Relaxed crystal structures

Mn2Fe21B6 (Fm-3m), relaxed in r2SCAN:
{"group": "Fm-3m", "cell": {"a": 10.677}, "sites": [["Mn", "8c", 0.25, 0.25, 0.25], ["Fe", "4a", 0, 0, 0], ["Fe", "32f", 0.3841, 0.3841, 0.3841], ["Fe", "48h", 0, 0.1715, 0.1715], ["B", "24e", 0.2755, 0, 0]]}

W2Fe21C6 (Fm-3m), relaxed in r2SCAN:
{"group": "Fm-3m", "cell": {"a": 10.505}, "sites": [["W", "8c", 0.25, 0.25, 0.25], ["Fe", "4a", 0, 0, 0], ["Fe", "32f", 0.3837, 0.3837, 0.3837], ["Fe", "48h", 0, 0.171, 0.171], ["C", "24e", 0.2803, 0, 0]]}

Fe21Al2B6 (Fm-3m), relaxed in r2SCAN:
{"group": "Fm-3m", "cell": {"a": 10.677}, "sites": [["Fe", "4a", 0, 0, 0], ["Fe", "32f", 0.385, 0.385, 0.385], ["Fe", "48h", 0, 0.1724, 0.1724], ["Al", "8c", 0.25, 0.25, 0.25], ["B", "24e", 0.275, 0, 0]]}

Mo2Fe21C6 (Fm-3m), relaxed in r2SCAN:
{"group": "Fm-3m", "cell": {"a": 10.508}, "sites": [["Mo", "8c", 0.25, 0.25, 0.25], ["Fe", "4a", 0, 0, 0], ["Fe", "32f", 0.384, 0.384, 0.384], ["Fe", "48h", 0, 0.1708, 0.1708], ["C", "24e", 0.2789, 0, 0]]}

Fe23C6 (Fm-3m), relaxed in r2SCAN:
{"group": "Fm-3m", "cell": {"a": 10.522}, "sites": [["Fe", "4a", 0, 0, 0], ["Fe", "8c", 0.25, 0.25, 0.25], ["Fe", "32f", 0.3839, 0.3839, 0.3839], ["Fe", "48h", 0, 0.1709, 0.1709], ["C", "24e", 0.2782, 0, 0]]}
